Relaxed structures from a DFT study of the bcc W(110) / MnP-type PtSi(010) junction

They can include metastable forms and reference structures, such as a clean host or a free molecule. Learned potentials proposed many of the starting structures, and made any amorphous part.

The stack (44 Pt, 44 Si and 70 W atoms), relaxed in r2SCAN under constraints:
158
Lattice="5.5526 0 0 -0.4574 17.9829 0 0 0 36" pbc="T T F"
W 0.959 1.284 6.5
W 3.735 1.284 6.5
W 0.1 3.853 6.5
W 2.877 3.853 6.5
W 2.018 6.422 6.5
W 4.794 6.422 6.5
W 1.159 8.991 6.5
W 3.936 8.991 6.5
W 0.301 11.56 6.5
W 3.077 11.56 6.5
W 2.219 14.129 6.5
W 4.995 14.129 6.5
W 1.36 16.698 6.5
W 4.136 16.698 6.5
W 0 0 8.738
W 2.776 0 8.738
W 1.918 2.569 8.738
W 4.694 2.569 8.738
W 1.059 5.138 8.738
W 3.835 5.138 8.738
W 0.201 7.707 8.738
W 2.977 7.707 8.738
W 2.118 10.276 8.738
W 4.895 10.276 8.738
W 1.26 12.845 8.738
W 4.036 12.845 8.738
W 0.401 15.414 8.738
W 3.177 15.414 8.738
W 0.95 1.295 10.974
W 3.727 1.287 10.973
W 0.087 3.86 10.988
W 2.868 3.857 10.987
W 2.019 6.416 10.977
W 4.795 6.417 10.994
W 1.163 8.981 10.977
W 3.944 8.982 10.972
W 0.31 11.562 10.976
W 3.084 11.556 10.977
W 2.22 14.129 10.985
W 4.996 14.126 10.985
W 1.353 16.697 10.979
W 4.133 16.696 10.977
W 2.77 0.013 13.193
W 5.543 0.008 13.18
W 1.907 2.585 13.202
W 4.656 2.574 13.226
W 1.051 5.141 13.242
W 3.814 5.152 13.241
W 0.222 7.695 13.211
W 2.978 7.695 13.207
W 2.141 10.267 13.175
W 4.93 10.278 13.196
W 1.272 12.848 13.232
W 4.059 12.857 13.216
W 0.407 15.409 13.223
W 3.149 15.393 13.206
W 3.938 8.947 15.337
W 3.098 11.561 15.349
W 4.169 16.707 15.298
W 0.929 1.318 15.362
W 0.008 3.837 15.416
W 1.169 8.971 15.438
W 0.36 11.525 15.407
W 1.374 16.755 15.44
W 3.729 1.285 15.482
W 2.803 3.814 15.495
W 2.009 6.42 15.521
W 4.799 6.416 15.509
W 2.204 14.148 15.531
W 4.954 14.084 15.479
Si 5.244 9.763 17.416
Si 0.003 15.824 17.353
Si 3.926 4.964 17.457
Si 0.902 5.326 17.512
Si 3.443 7.584 17.515
Si 2.924 16.68 17.473
Pt 5.412 0.153 17.634
Si 2.242 0.745 17.65
Pt 2.777 9.971 17.643
Si 2.196 12.364 17.557
Pt 1.147 2.896 17.681
Pt 4.652 12.024 17.72
Pt 3.932 2.551 18.065
Pt 1.062 7.872 18.15
Pt 3.556 14.535 18.215
Pt 0.803 13.964 18.474
Si 4.644 7.212 19.597
Si 1.979 3.391 19.828
Si 4.942 1.284 19.868
Pt 3.828 4.854 19.936
Si 1.935 9.255 19.944
Pt 1.013 5.714 19.963
Pt 1.011 11.536 19.958
Si 4.594 13.169 20.031
Si 1.765 15.39 20.039
Pt 3.588 16.907 19.995
Pt 0.818 17.641 20.052
Pt 3.757 10.914 20.225
Pt 3.775 8.459 21.538
Pt 1.11 2.023 21.648
Si 0.058 4.293 21.64
Si 2.793 6.235 21.633
Si 2.95 0.316 21.66
Si -0.019 10.205 21.673
Si 2.578 12.276 21.727
Si -0.233 16.276 21.692
Pt 3.885 2.583 21.758
Pt 0.827 13.951 21.802
Pt 3.592 14.593 21.775
Pt 1.018 7.964 21.851
Si 4.923 1.286 23.512
Si 2.056 3.279 23.499
Pt 3.791 4.942 23.501
Pt 1.006 5.592 23.504
Si 4.741 7.26 23.467
Pt 3.652 10.928 23.51
Pt 0.857 11.596 23.526
Si 4.609 13.249 23.536
Pt 3.496 16.953 23.518
Pt 0.706 17.614 23.516
Si 1.942 9.282 23.564
Si 1.768 15.299 23.553
Si 2.942 0.278 25.318
Pt 1.149 1.929 25.318
Pt 3.913 2.606 25.318
Si 0.08 4.265 25.318
Si 2.79 6.272 25.318
Pt 0.997 7.923 25.318
Pt 3.761 8.601 25.318
Si -0.072 10.26 25.318
Si 2.637 12.266 25.318
Pt 0.844 13.918 25.318
Pt 3.608 14.595 25.318
Si -0.225 16.254 25.318
Si 4.907 1.27 27.127
Si 2.064 3.277 27.127
Pt 3.784 4.936 27.127
Pt 0.995 5.613 27.127
Si 4.755 7.265 27.127
Si 1.911 9.271 27.127
Pt 3.631 10.93 27.127
Pt 0.843 11.607 27.127
Si 4.602 13.259 27.127
Si 1.759 15.266 27.127
Pt 3.479 16.924 27.127
Pt 0.69 17.602 27.127
Si 2.942 0.278 28.935
Pt 1.149 1.929 28.935
Pt 3.913 2.606 28.935
Si 0.08 4.265 28.935
Si 2.79 6.272 28.935
Pt 0.997 7.923 28.935
Pt 3.761 8.601 28.935
Si -0.072 10.26 28.935
Si 2.637 12.266 28.935
Pt 0.844 13.918 28.935
Pt 3.608 14.595 28.935
Si -0.225 16.254 28.935

One of the parted halves (70 W atoms), relaxed in r2SCAN with the first 28 atoms held:
70
Lattice="5.5526 0 0 -0.4574 17.9829 0 0 0 36" pbc="T T F"
W 0.959 1.284 6.5
W 3.735 1.284 6.5
W 0.1 3.853 6.5
W 2.877 3.853 6.5
W 2.018 6.422 6.5
W 4.794 6.422 6.5
W 1.159 8.991 6.5
W 3.936 8.991 6.5
W 0.301 11.56 6.5
W 3.077 11.56 6.5
W 2.219 14.129 6.5
W 4.995 14.129 6.5
W 1.36 16.698 6.5
W 4.136 16.698 6.5
W 0 0 8.738
W 2.776 0 8.738
W 1.918 2.569 8.738
W 4.694 2.569 8.738
W 1.059 5.138 8.738
W 3.835 5.138 8.738
W 0.201 7.707 8.738
W 2.977 7.707 8.738
W 2.118 10.276 8.738
W 4.895 10.276 8.738
W 1.26 12.845 8.738
W 4.036 12.845 8.738
W 0.401 15.414 8.738
W 3.177 15.414 8.738
W 0.959 1.283 10.975
W 3.735 1.283 10.975
W 0.1 3.852 10.975
W 2.877 3.852 10.975
W 2.018 6.421 10.975
W 4.795 6.421 10.975
W 1.16 8.99 10.975
W 3.936 8.99 10.975
W 0.301 11.559 10.975
W 3.077 11.559 10.975
W 2.219 14.128 10.975
W 4.995 14.128 10.975
W 1.36 16.697 10.975
W 4.136 16.697 10.975
W 1.918 2.567 13.217
W 4.695 2.567 13.217
W 1.06 5.136 13.217
W 3.836 5.136 13.217
W 0.201 7.705 13.217
W 2.977 7.705 13.217
W 2.119 10.274 13.217
W 4.895 10.274 13.217
W 1.26 12.843 13.217
W 4.037 12.843 13.217
W 0.402 15.412 13.217
W 3.178 15.412 13.217
W -0.457 17.981 13.217
W 2.319 17.981 13.217
W 0.959 1.282 15.372
W 3.736 1.282 15.373
W 0.1 3.851 15.372
W 2.877 3.851 15.373
W 2.018 6.419 15.372
W 4.795 6.42 15.372
W 1.16 8.989 15.372
W 3.936 8.988 15.373
W 0.302 11.558 15.372
W 3.078 11.558 15.372
W 2.219 14.127 15.373
W 4.995 14.127 15.372
W 1.362 16.697 15.372
W 4.137 16.697 15.372

One of the parted halves (42 Pt and 42 Si atoms), relaxed in r2SCAN with the first 36 atoms held:
84
Lattice="5.5526 0 0 -0.4574 17.9829 0 0 0 36" pbc="T T F"
Si 1.394 0.533 25.122
Si 4.103 2.54 25.122
Pt 0.27 4.198 25.122
Pt 3.034 4.876 25.122
Si 1.241 6.527 25.122
Si 3.951 8.534 25.122
Pt 0.118 10.193 25.122
Pt 2.882 10.87 25.122
Si 1.089 12.521 25.122
Si 3.798 14.528 25.122
Pt -0.035 16.187 25.122
Pt 2.729 16.864 25.122
Pt 3.188 1.192 26.93
Pt 0.4 1.869 26.93
Si 2.12 3.528 26.93
Si 4.829 5.535 26.93
Pt 3.036 7.186 26.93
Pt 0.247 7.863 26.93
Si 1.967 9.522 26.93
Si 4.677 11.529 26.93
Pt 2.883 13.18 26.93
Pt 0.095 13.858 26.93
Si 1.815 15.517 26.93
Si 4.524 17.523 26.93
Si 1.394 0.533 28.739
Si 4.103 2.54 28.739
Pt 0.27 4.198 28.739
Pt 3.034 4.876 28.739
Si 1.241 6.527 28.739
Si 3.951 8.534 28.739
Pt 0.118 10.193 28.739
Pt 2.882 10.87 28.739
Si 1.089 12.521 28.739
Si 3.798 14.528 28.739
Pt -0.035 16.187 28.739
Pt 2.729 16.864 28.739
Si 1.418 0.408 17.922
Si 4.094 2.669 17.873
Si 1.265 6.407 17.921
Si 3.939 8.662 17.871
Si 1.11 12.4 17.921
Si 3.788 14.655 17.871
Pt 0.346 4.211 18.145
Pt 3.118 4.855 18.104
Pt 0.192 10.203 18.146
Pt 2.965 10.847 18.103
Pt 0.041 16.195 18.145
Pt 2.813 16.84 18.104
Pt 3.184 1.251 19.689
Pt 0.395 1.813 19.724
Si 2.092 3.51 19.692
Si 4.796 5.55 19.708
Pt 3.032 7.246 19.69
Pt 0.243 7.808 19.726
Si 1.939 9.505 19.692
Si 4.642 11.543 19.708
Pt 2.878 13.239 19.685
Pt 0.09 13.8 19.731
Si 1.787 15.497 19.694
Si 4.491 17.537 19.707
Si 1.395 0.522 21.499
Si 4.102 2.549 21.492
Pt 3.039 4.876 21.524
Si 1.243 6.516 21.499
Si 3.949 8.544 21.492
Pt 2.887 10.871 21.522
Si 1.091 12.51 21.502
Si 3.796 14.537 21.489
Pt 2.734 16.864 21.525
Pt 0.276 4.199 21.557
Pt 0.124 10.193 21.56
Pt -0.029 16.188 21.557
Pt 3.172 1.205 23.307
Pt 0.386 1.855 23.317
Si 2.111 3.526 23.321
Si 4.817 5.541 23.328
Pt 3.02 7.2 23.308
Pt 0.235 7.848 23.318
Si 1.958 9.521 23.32
Si 4.664 11.536 23.328
Pt 2.868 13.195 23.304
Pt 0.081 13.844 23.321
Si 1.806 15.515 23.321
Si 4.512 17.53 23.328
